Relaxed structures from a DFT study of Fe on Ga's site at the Ga core of the 30° Shockley partial in GaAs (F-43m)

They can include metastable forms and reference structures, such as a clean host or a free molecule. Learned potentials proposed many of the starting structures, and made any amorphous part.

The defect in the dipole's cell (As288FeGa287, charge +1, net moment 4 μB), relaxed in r2SCAN:
576
Lattice="21.4436 -19.6645 0.9696 20.3312 19.6645 -0.8532 0 0 16.0337" pbc="T T T"
As 12.493 9.403 -0.357
Ga 28.722 10.224 -0.284
As 17.194 6.133 -0.18
Ga 26.454 6.943 -0.199
As 19.486 9.396 -0.164
As 26.424 9.392 -0.207
Ga 14.827 10.211 -0.234
Ga 21.802 10.209 -0.157
As 14.851 12.673 -0.212
Ga 24.112 13.479 -0.154
As 21.914 2.852 -0.06
Ga 17.26 3.682 -0.112
Ga 24.216 3.673 -0.086
As 24.151 6.124 -0.144
Ga 19.513 6.943 -0.147
As 21.802 12.663 -0.127
Ga 17.183 13.488 -0.138
As 17.244 15.946 -0.056
As 24.134 15.933 -0.082
Ga 19.578 16.778 -0.028
As 12.969 -0.456 0.143
As 19.732 -0.413 0.076
Ga 15.214 0.414 0.058
Ga 22.035 0.401 0.064
Ga 12.987 -2.917 0.287
Ga 26.87 -2.858 0.254
As 29.294 -6.942 0.408
As 31.648 -3.589 0.411
Ga 10.728 -6.303 0.467
Ga 31.62 -6.075 0.503
As 10.756 -3.894 0.474
As 8.391 -7.007 0.595
Ga 6.098 -2.9 0.715
Ga 34.026 -2.857 0.812
As 6.137 -0.427 0.854
Ga 3.899 0.443 0.959
As 34.271 -0.414 1.119
As 41.212 -0.422 1.094
Ga 38.922 0.415 1.152
As 4.218 2.884 1.197
Ga 6.581 3.684 1.264
As 6.635 6.141 1.369
Ga 34.521 3.794 1.46
As 34.542 6.224 1.515
Fe 32.207 0.662 1.615
Ga 8.98 6.924 1.559
Ga 11.325 10.244 1.622
As 11.427 2.808 1.684
As 32.228 3.034 1.667
As 13.688 6.129 1.725
Ga 29.911 6.995 1.679
As 29.893 9.434 1.699
As 9.58 -0.621 1.761
Ga 13.743 3.673 1.801
Ga 27.667 3.693 1.843
As 27.621 6.144 1.799
Ga 16.016 6.944 1.808
As 15.999 9.401 1.784
As 22.959 9.391 1.843
Ga 18.324 10.212 1.837
Ga 25.267 10.204 1.805
As 25.261 12.655 1.832
As 18.433 2.857 1.917
As 25.381 2.855 1.924
Ga 20.744 3.673 1.929
As 20.678 6.125 1.867
Ga 22.989 6.939 1.858
As 18.337 12.669 1.867
Ga 20.657 13.487 1.887
Ga 25.538 0.404 2.036
As 20.707 15.943 1.966
Ga 23.024 16.775 1.951
As 16.28 -0.415 2.118
As 23.235 -0.418 2.068
As 30.144 -0.405 2.103
Ga 11.764 0.395 2.076
Ga 18.578 0.409 2.077
As 18.732 -16.786 2.191
Ga 21.046 -15.955 2.165
As 21.107 -13.5 2.244
As 21.049 -3.681 2.197
Ga 16.41 -2.867 2.219
Ga 23.362 -2.869 2.203
Ga 23.428 -12.684 2.257
Ga 16.516 -12.649 2.297
As 16.509 -10.204 2.328
As 23.45 -10.227 2.289
Ga 18.819 -9.395 2.286
Ga 25.774 -9.418 2.335
As 25.767 -6.96 2.313
As 18.794 -6.945 2.273
Ga 14.157 -6.155 2.349
Ga 21.106 -6.133 2.26
As 14.117 -3.702 2.306
As 28.057 -3.688 2.299
Ga 30.379 -2.842 2.349
Ga 28.093 -6.147 2.386
Ga 9.555 -3.009 2.405
As 30.447 -10.265 2.489
Ga 11.876 -9.435 2.462
As 11.861 -6.995 2.492
As 32.787 -6.943 2.542
Ga 7.232 -6.199 2.612
As 7.249 -3.756 2.665
Ga 7.491 0.414 2.742
Ga 35.128 -6.162 2.751
As 35.18 -3.699 2.828
Ga 37.53 -2.884 2.922
As 2.829 -0.425 2.968
Ga 0.547 0.422 3.024
As 37.718 -0.42 3.127
Ga 35.434 0.442 3.137
As 7.795 2.826 3.257
As 35.616 2.897 3.428
Ga 33.383 6.992 3.547
Ga 10.17 3.583 3.61
As 10.163 6.068 3.597
Ga 31.05 3.811 3.66
As 31.061 6.235 3.684
Ga 12.492 6.926 3.703
As 12.493 9.401 3.653
Ga 28.733 10.228 3.718
As 14.928 2.853 3.849
As 17.189 6.125 3.829
Ga 26.457 6.953 3.807
As 19.488 9.394 3.843
As 26.43 9.402 3.799
Ga 14.824 10.216 3.776
As 14.844 12.681 3.799
As 21.916 2.854 3.943
As 28.81 2.887 3.863
Ga 17.253 3.671 3.9
Ga 24.215 3.675 3.919
As 24.156 6.127 3.861
Ga 19.51 6.939 3.863
Ga 21.805 10.211 3.851
As 21.814 12.667 3.879
Ga 17.175 13.489 3.871
Ga 24.128 13.488 3.853
As 24.179 15.946 3.923
Ga 28.919 0.437 4.02
As 17.228 15.948 3.953
Ga 19.559 16.776 3.981
As 19.769 -0.417 4.072
As 26.652 -0.424 4.092
Ga 15.058 0.41 4.091
Ga 22.062 0.404 4.055
As 22.184 -16.782 4.162
Ga 17.595 -15.951 4.213
Ga 24.514 -15.953 4.178
As 17.579 -3.689 4.22
As 24.537 -3.69 4.232
Ga 19.881 -2.869 4.191
As 12.734 -0.436 4.198
As 17.642 -13.495 4.288
As 24.582 -13.499 4.265
Ga 19.955 -12.677 4.257
Ga 26.915 -12.69 4.332
As 19.967 -10.222 4.288
Ga 15.35 -9.409 4.345
Ga 22.285 -9.408 4.289
As 15.327 -6.962 4.338
As 22.268 -6.953 4.274
Ga 17.632 -6.14 4.279
Ga 24.589 -6.146 4.302
Ga 12.941 -2.884 4.299
Ga 26.858 -2.875 4.268
As 13.048 -10.239 4.432
As 26.947 -10.23 4.354
As 29.289 -6.948 4.419
As 31.634 -3.619 4.424
Ga 29.281 -9.421 4.466
Ga 10.67 -6.139 4.484
Ga 31.62 -6.103 4.516
As 10.637 -3.661 4.497
As 8.383 -6.99 4.601
Ga 6.168 -2.902 4.717
Ga 33.995 -2.882 4.827
As 6.413 -0.439 4.812
Ga 4.087 0.416 4.93
As 41.132 -0.422 5.107
As 34.281 -0.419 5.159
Ga 38.843 0.423 5.166
As 4.248 2.872 5.195
Ga 6.597 3.674 5.258
As 6.645 6.135 5.365
Ga 32.187 0.662 5.537
Ga 34.536 3.768 5.474
As 34.531 6.203 5.537
Ga 8.986 6.923 5.561
Ga 11.327 10.242 5.632
As 11.386 2.784 5.715
As 32.213 3.044 5.667
As 13.677 6.111 5.738
Ga 29.899 7.005 5.706
As 29.889 9.441 5.709
Ga 13.724 3.648 5.819
As 27.611 6.15 5.81
Ga 16.008 6.934 5.816
As 15.996 9.393 5.789
Ga 18.322 10.208 5.843
Ga 25.266 10.199 5.815
As 25.256 12.648 5.846
As 18.439 2.856 5.922
As 25.365 2.856 5.935
Ga 20.748 3.672 5.936
Ga 27.647 3.702 5.863
As 20.68 6.123 5.873
Ga 22.99 6.936 5.865
As 22.958 9.388 5.851
As 18.339 12.666 5.869
Ga 20.66 13.487 5.889
Ga 23.03 16.781 5.942
Ga 18.596 0.408 6.049
As 20.714 15.944 5.961
As 16.304 -0.421 6.065
As 23.192 -0.424 6.088
As 30.117 -0.413 6.063
Ga 25.478 0.405 6.07
As 18.715 -16.783 6.205
Ga 21.035 -15.953 6.175
As 21.041 -3.687 6.211
Ga 16.412 -2.872 6.212
Ga 23.351 -2.875 6.215
As 21.1 -13.498 6.254
Ga 16.508 -12.66 6.31
Ga 23.421 -12.678 6.268
As 16.502 -10.213 6.343
As 23.448 -10.223 6.298
Ga 18.813 -9.402 6.299
Ga 25.775 -9.414 6.347
As 18.787 -6.951 6.288
As 25.77 -6.955 6.323
Ga 14.161 -6.16 6.343
Ga 21.099 -6.14 6.272
As 14.12 -3.708 6.284
As 28.062 -3.677 6.314
Ga 11.628 0.384 6.272
Ga 11.875 -9.44 6.436
As 11.864 -7.001 6.433
Ga 28.098 -6.142 6.398
Ga 30.399 -2.866 6.375
As 30.449 -10.266 6.496
As 32.787 -6.946 6.558
Ga 7.226 -6.212 6.63
Ga 9.523 -3.008 6.622
As 7.225 -3.773 6.71
Ga 35.124 -6.148 6.765
As 35.162 -3.68 6.854
Ga 37.519 -2.882 6.934
As 2.86 -0.416 6.902
Ga 7.352 0.434 6.941
Ga 0.569 0.422 6.971
As 37.669 -0.417 7.156
As 9.518 -0.615 7.252
Ga 35.378 0.456 7.278
As 7.759 2.852 7.285
As 35.598 2.906 7.469
Ga 10.149 3.601 7.632
As 10.155 6.079 7.608
Ga 33.371 7.005 7.566
Ga 31.047 3.771 7.73
As 31.061 6.209 7.688
Ga 12.489 6.928 7.713
As 12.494 9.402 7.662
Ga 28.721 10.224 7.728
As 17.196 6.131 7.836
Ga 26.45 6.945 7.825
As 26.423 9.393 7.811
Ga 14.827 10.214 7.779
As 14.852 12.678 7.799
As 14.95 2.851 7.856
As 28.793 2.89 7.869
Ga 17.262 3.681 7.905
Ga 24.211 3.673 7.938
As 24.148 6.124 7.873
Ga 19.515 6.941 7.87
As 19.487 9.395 7.851
Ga 21.803 10.208 7.859
As 21.803 12.662 7.887
Ga 17.184 13.488 7.873
Ga 24.113 13.478 7.862
As 17.245 15.946 7.949
As 24.136 15.932 7.932
Ga 28.924 0.45 8.032
As 21.91 2.851 7.957
Ga 19.578 16.779 7.98
As 19.726 -0.416 8.091
As 26.655 -0.422 8.075
Ga 15.217 0.413 8.075
Ga 22.027 0.4 8.078
As 22.191 -16.784 8.159
Ga 17.584 -15.952 8.23
Ga 24.522 -15.956 8.174
As 17.562 -3.684 8.231
As 24.533 -3.691 8.24
Ga 19.867 -2.867 8.201
As 12.971 -0.457 8.16
As 17.637 -13.497 8.301
As 24.586 -13.501 8.264
Ga 19.951 -12.679 8.268
Ga 26.921 -12.7 8.334
As 19.967 -10.225 8.298
Ga 22.284 -9.41 8.3
As 15.312 -6.956 8.349
As 22.268 -6.956 8.283
Ga 17.62 -6.137 8.29
Ga 24.588 -6.146 8.311
Ga 12.988 -2.917 8.304
Ga 26.85 -2.871 8.281
As 13.027 -10.213 8.442
As 26.949 -10.236 8.361
Ga 15.338 -9.406 8.356
As 29.29 -6.948 8.431
As 31.643 -3.608 8.45
Ga 29.282 -9.422 8.474
Ga 10.729 -6.304 8.483
Ga 31.619 -6.092 8.528
As 10.757 -3.895 8.491
As 8.391 -7.007 8.608
Ga 6.099 -2.9 8.73
Ga 34.001 -2.81 8.863
As 6.139 -0.427 8.866
Ga 3.902 0.444 8.968
As 41.204 -0.42 9.09
Ga 38.911 0.417 9.143
As 34.137 -0.359 9.248
As 4.22 2.884 9.212
Ga 6.582 3.685 9.28
As 6.636 6.142 9.385
Ga 34.484 3.761 9.514
As 34.526 6.198 9.546
Ga 8.981 6.924 9.577
Ga 11.327 10.244 9.641
As 11.428 2.807 9.701
As 32.187 3.002 9.705
As 13.689 6.128 9.742
Ga 29.898 7.011 9.704
As 29.888 9.446 9.714
As 9.581 -0.621 9.778
Ga 13.744 3.672 9.818
As 27.616 6.142 9.821
Ga 16.017 6.943 9.823
As 16 9.4 9.796
Ga 25.267 10.205 9.824
As 25.26 12.655 9.849
As 18.434 2.857 9.935
As 25.375 2.856 9.948
Ga 20.745 3.672 9.95
Ga 27.666 3.689 9.902
As 20.678 6.124 9.885
Ga 22.989 6.938 9.878
As 22.959 9.391 9.861
Ga 18.325 10.212 9.852
As 18.338 12.669 9.88
Ga 20.658 13.488 9.901
As 30.035 -0.412 10.032
As 20.708 15.944 9.976
Ga 23.024 16.775 9.963
As 16.282 -0.415 10.136
As 23.209 -0.423 10.089
Ga 11.765 0.395 10.093
Ga 18.581 0.409 10.097
Ga 25.5 0.404 10.072
As 18.727 -16.786 10.207
Ga 21.042 -15.956 10.178
As 21.042 -3.686 10.215
Ga 16.411 -2.867 10.236
Ga 23.352 -2.874 10.224
As 21.105 -13.501 10.26
Ga 16.5 -12.662 10.321
Ga 23.426 -12.685 10.274
As 16.502 -10.214 10.347
As 23.448 -10.229 10.306
Ga 18.812 -9.402 10.305
As 18.788 -6.951 10.291
As 25.764 -6.962 10.331
Ga 21.1 -6.138 10.278
As 14.118 -3.702 10.323
As 28.046 -3.687 10.323
Ga 25.773 -9.419 10.353
Ga 14.156 -6.155 10.367
Ga 28.089 -6.145 10.407
Ga 9.555 -3.009 10.421
Ga 30.363 -2.833 10.368
Ga 32.164 0.661 10.407
As 30.448 -10.264 10.507
Ga 11.875 -9.435 10.481
As 11.861 -6.994 10.509
As 32.793 -6.944 10.563
Ga 7.231 -6.199 10.627
As 7.248 -3.755 10.681
Ga 35.134 -6.155 10.763
As 35.192 -3.695 10.839
Ga 7.489 0.413 10.758
Ga 37.547 -2.889 10.934
As 2.833 -0.425 10.974
Ga 0.552 0.423 11.023
As 37.785 -0.434 11.132
Ga 35.506 0.377 11.208
As 7.795 2.825 11.274
As 35.618 2.862 11.457
Ga 10.169 3.583 11.626
As 10.163 6.068 11.614
Ga 33.378 6.999 11.573
Ga 31.081 3.855 11.724
As 31.05 6.268 11.701
Ga 12.492 6.926 11.72
As 12.494 9.4 11.671
Ga 28.73 10.235 11.736
As 17.189 6.126 11.846
Ga 26.459 6.952 11.831
As 26.429 9.403 11.818
Ga 14.827 10.212 11.788
As 14.849 12.673 11.807
As 14.928 2.853 11.867
As 28.843 2.864 11.883
Ga 17.253 3.672 11.918
Ga 24.218 3.674 11.947
As 24.157 6.127 11.882
Ga 19.51 6.94 11.88
As 19.487 9.396 11.86
Ga 21.804 10.212 11.868
As 21.813 12.669 11.896
Ga 17.18 13.484 11.887
Ga 24.127 13.49 11.87
As 24.176 15.948 11.939
As 21.918 2.854 11.966
As 17.239 15.94 11.967
Ga 19.566 16.774 11.995
As 19.771 -0.416 12.096
As 26.633 -0.423 12.108
Ga 15.06 0.41 12.108
Ga 22.064 0.404 12.087
Ga 28.916 0.386 12.06
As 22.185 -16.781 12.174
Ga 17.58 -15.955 12.23
Ga 24.514 -15.952 12.192
As 17.579 -3.688 12.238
Ga 19.88 -2.868 12.211
As 12.734 -0.435 12.216
As 17.641 -13.499 12.305
As 24.584 -13.498 12.281
Ga 19.952 -12.679 12.273
Ga 26.917 -12.687 12.348
As 19.966 -10.224 12.305
Ga 22.283 -9.41 12.306
As 22.266 -6.955 12.291
Ga 17.632 -6.139 12.297
Ga 24.586 -6.147 12.32
As 24.531 -3.693 12.25
Ga 12.941 -2.883 12.315
Ga 26.847 -2.869 12.292
As 26.95 -10.226 12.371
Ga 15.351 -9.406 12.363
As 15.328 -6.959 12.355
As 29.298 -6.938 12.435
As 31.659 -3.587 12.433
As 13.05 -10.233 12.45
Ga 29.284 -9.413 12.482
Ga 10.669 -6.136 12.5
Ga 31.627 -6.073 12.527
As 10.636 -3.658 12.514
As 8.381 -6.985 12.618
Ga 6.166 -2.902 12.734
Ga 34.044 -2.85 12.847
As 6.408 -0.438 12.829
Ga 4.081 0.417 12.946
Ga 32.264 0.654 12.903
As 41.173 -0.426 13.117
As 34.399 -0.432 13.237
Ga 38.899 0.422 13.17
As 4.246 2.873 13.211
Ga 6.595 3.674 13.274
As 6.645 6.136 13.382
Ga 34.518 3.762 13.485
As 34.539 6.201 13.551
Ga 8.986 6.925 13.577
Ga 11.326 10.25 13.646
As 11.385 2.784 13.732
As 32.236 2.985 13.665
Ga 29.896 7.022 13.724
As 29.887 9.454 13.729
Ga 13.723 3.648 13.836
As 13.677 6.111 13.755
As 27.618 6.14 13.827
Ga 16.008 6.935 13.833
As 15.996 9.394 13.806
Ga 25.265 10.202 13.832
As 18.439 2.858 13.94
Ga 27.676 3.684 13.871
As 20.68 6.125 13.891
Ga 22.99 6.938 13.883
As 22.957 9.389 13.869
Ga 18.322 10.209 13.861
As 25.254 12.65 13.863
As 18.338 12.666 13.89
Ga 20.659 13.488 13.908
As 30.263 -0.345 14.022
As 25.383 2.856 13.957
Ga 20.748 3.673 13.955
As 20.712 15.945 13.982
Ga 23.029 16.782 13.962
As 16.305 -0.419 14.083
As 23.213 -0.42 14.118
Ga 18.596 0.41 14.07
Ga 25.507 0.404 14.105
As 18.723 -16.781 14.215
Ga 21.038 -15.95 14.189
As 21.044 -3.684 14.23
Ga 16.412 -2.87 14.23
Ga 23.355 -2.871 14.235
As 21.105 -13.496 14.269
Ga 16.509 -12.657 14.325
Ga 23.425 -12.674 14.283
As 23.452 -10.219 14.314
Ga 18.816 -9.399 14.316
As 18.79 -6.948 14.305
As 25.777 -6.948 14.338
Ga 21.102 -6.136 14.29
As 14.12 -3.705 14.301
As 28.081 -3.661 14.322
Ga 11.626 0.384 14.289
As 16.507 -10.21 14.359
Ga 25.778 -9.408 14.363
As 11.864 -6.995 14.449
Ga 14.162 -6.156 14.36
Ga 28.105 -6.124 14.41
Ga 30.406 -2.785 14.356
As 30.45 -10.264 14.511
Ga 11.875 -9.433 14.451
As 32.788 -6.937 14.569
Ga 7.225 -6.212 14.65
Ga 9.522 -3.007 14.639
As 7.223 -3.772 14.728
Ga 35.134 -6.167 14.776
As 35.192 -3.712 14.854
As 2.862 -0.416 14.925
Ga 37.54 -2.886 14.95
Ga 0.572 0.423 14.999
Ga 7.347 0.434 14.959
As 37.776 -0.429 15.167
Ga 35.512 0.435 15.247
As 9.514 -0.614 15.269
As 7.757 2.852 15.302
As 35.622 2.897 15.467
Ga 10.147 3.601 15.648
As 10.153 6.08 15.624
Ga 33.375 7.016 15.567
Ga 31.095 3.771 15.697
As 31.071 6.211 15.689
Ga 12.487 6.93 15.728
As 14.948 2.852 15.873
As 28.837 2.884 15.882
Ga 29.064 0.437 16.034
As 26.746 -0.405 16.094
As 22.191 -16.782 16.177
Ga 24.521 -15.955 16.192
Ga 17.593 -15.948 16.242
As 17.564 -3.681 16.248
Ga 19.87 -2.864 16.219
As 17.648 -13.492 16.313
As 24.587 -13.5 16.281
Ga 19.958 -12.675 16.283
As 19.973 -10.22 16.314
Ga 22.289 -9.405 16.316
As 22.276 -6.95 16.299
Ga 17.623 -6.133 16.306
Ga 24.596 -6.137 16.325
As 24.55 -3.681 16.255
Ga 26.922 -12.698 16.35
As 26.951 -10.233 16.377
Ga 15.342 -9.4 16.37
As 15.315 -6.951 16.366
As 13.03 -10.204 16.455
Ga 29.283 -9.418 16.489
